Relaxed structures: KNaTlPO4

In KNaTlPO4, every K atom was replaced by Li, Ag or Cs. Each began in the structure of KNaTlPO4, and the atoms and the lattice relaxed within its symmetry.

KNaTlPO4 (I-4), unstable to distortion according to a learned potential, relaxed in WC (SIESTA):
{"group": "I-4", "cell": {"a": 5.951, "c": 7.143}, "sites": [["K", "2c", 0, 0.5, 0.25], ["Na", "2d", 0, 0.5, 0.75], ["O", "8g", 0.127, 0.8245, 0.6257], ["P", "2b", 0, 0, 0.5], ["Tl", "2a", 0, 0, 0]]}

NaLiTlPO4 (I-4), relaxed in PBEsol (Quantum ESPRESSO):
{"group": "I-4", "cell": {"a": 5.381, "c": 7.245}, "sites": [["Li", "2c", 0, 0.5, 0.25], ["Na", "2d", 0, 0.5, 0.75], ["O", "8g", 0.1307, 0.1954, 0.3751], ["P", "2b", 0, 0, 0.5], ["Tl", "2a", 0, 0, 0]]}

NaLiTlPO4 (I-4), relaxed in r2SCAN (VASP):
{"group": "I-4", "cell": {"a": 5.378, "c": 7.282}, "sites": [["Li", "2c", 0, 0.5, 0.25], ["Na", "2d", 0, 0.5, 0.75], ["O", "8g", 0.1289, 0.1952, 0.3761], ["P", "2b", 0, 0, 0.5], ["Tl", "2a", 0, 0, 0]]}

NaLiTlPO4 (I-4), relaxed in WC (SIESTA):
{"group": "I-4", "cell": {"a": 5.414, "c": 7.221}, "sites": [["Li", "2c", 0, 0.5, 0.25], ["Na", "2d", 0, 0.5, 0.75], ["O", "8g", 0.1321, 0.1953, 0.3735], ["P", "2b", 0, 0, 0.5], ["Tl", "2a", 0, 0, 0]]}

NaAgTlPO4 (I-4), relaxed in PBEsol (Quantum ESPRESSO):
{"group": "I-4", "cell": {"a": 5.614, "c": 7.327}, "sites": [["Ag", "2c", 0, 0.5, 0.25], ["Na", "2d", 0, 0.5, 0.75], ["O", "8g", 0.1567, 0.8358, 0.6219], ["P", "2b", 0, 0, 0.5], ["Tl", "2a", 0, 0, 0]]}

NaAgTlPO4 (I-4), relaxed in r2SCAN (VASP):
{"group": "I-4", "cell": {"a": 5.635, "c": 7.361}, "sites": [["Ag", "2c", 0, 0.5, 0.25], ["Na", "2d", 0, 0.5, 0.75], ["O", "8g", 0.1518, 0.8341, 0.621], ["P", "2b", 0, 0, 0.5], ["Tl", "2a", 0, 0, 0]]}

NaAgTlPO4 (I-4), relaxed in WC (SIESTA):
{"group": "I-4", "cell": {"a": 5.659, "c": 7.253}, "sites": [["Ag", "2c", 0, 0.5, 0.25], ["Na", "2d", 0, 0.5, 0.75], ["O", "8g", 0.1564, 0.8348, 0.624], ["P", "2b", 0, 0, 0.5], ["Tl", "2a", 0, 0, 0]]}

CsNaTlPO4 (I-4), unstable to distortion according to a learned potential, relaxed in PBEsol (Quantum ESPRESSO):
{"group": "I-4", "cell": {"a": 6.297, "c": 6.991}, "sites": [["Cs", "2c", 0, 0.5, 0.25], ["Na", "2d", 0, 0.5, 0.75], ["O", "8g", 0.0883, 0.8183, 0.6282], ["P", "2b", 0, 0, 0.5], ["Tl", "2a", 0, 0, 0]]}

CsNaTlPO4 (I-4), unstable to distortion according to a learned potential, relaxed in r2SCAN (VASP):
{"group": "I-4", "cell": {"a": 6.316, "c": 7.071}, "sites": [["Cs", "2c", 0, 0.5, 0.25], ["Na", "2d", 0, 0.5, 0.75], ["O", "8g", 0.0798, 0.8161, 0.6263], ["P", "2b", 0, 0, 0.5], ["Tl", "2a", 0, 0, 0]]}

CsNaTlPO4 (I-4), unstable to distortion according to a learned potential, relaxed in WC (SIESTA):
{"group": "I-4", "cell": {"a": 6.298, "c": 7.001}, "sites": [["Cs", "2c", 0, 0.5, 0.25], ["Na", "2d", 0, 0.5, 0.75], ["O", "8g", 0.092, 0.8181, 0.6292], ["P", "2b", 0, 0, 0.5], ["Tl", "2a", 0, 0, 0]]}

NaAgTlPO4 (I-4), held on the lattice of KNaTlPO4, relaxed in HSE06 (VASP):
{"group": "I-4", "cell": {"a": 5.929, "c": 7.401}, "sites": [["Ag", "2c", 0, 0.5, 0.25], ["Na", "2d", 0, 0.5, 0.75], ["O", "8g", 0.1496, 0.8463, 0.6207], ["P", "2b", 0, 0, 0.5], ["Tl", "2a", 0, 0, 0]]}

NaAgTlPO4 (I-4), held on the lattice of KNaTlPO4, relaxed in PBEsol (Quantum ESPRESSO):
{"group": "I-4", "cell": {"a": 5.923, "c": 7.177}, "sites": [["Ag", "2c", 0, 0.5, 0.25], ["Na", "2d", 0, 0.5, 0.75], ["O", "8g", 0.152, 0.1545, 0.375], ["P", "2b", 0, 0, 0.5], ["Tl", "2a", 0, 0, 0]]}

NaAgTlPO4 (I-4), held on the lattice of KNaTlPO4, relaxed in r2SCAN (VASP):
{"group": "I-4", "cell": {"a": 5.917, "c": 7.248}, "sites": [["Ag", "2c", 0, 0.5, 0.25], ["Na", "2d", 0, 0.5, 0.75], ["O", "8g", 0.1493, 0.8443, 0.6233], ["P", "2b", 0, 0, 0.5], ["Tl", "2a", 0, 0, 0]]}

NaAgTlPO4 (I-4), held on the lattice of KNaTlPO4, relaxed in WC (SIESTA):
{"group": "I-4", "cell": {"a": 5.95, "c": 7.145}, "sites": [["Ag", "2c", 0, 0.5, 0.25], ["Na", "2d", 0, 0.5, 0.75], ["O", "8g", 0.1538, 0.1544, 0.3735], ["P", "2b", 0, 0, 0.5], ["Tl", "2a", 0, 0, 0]]}
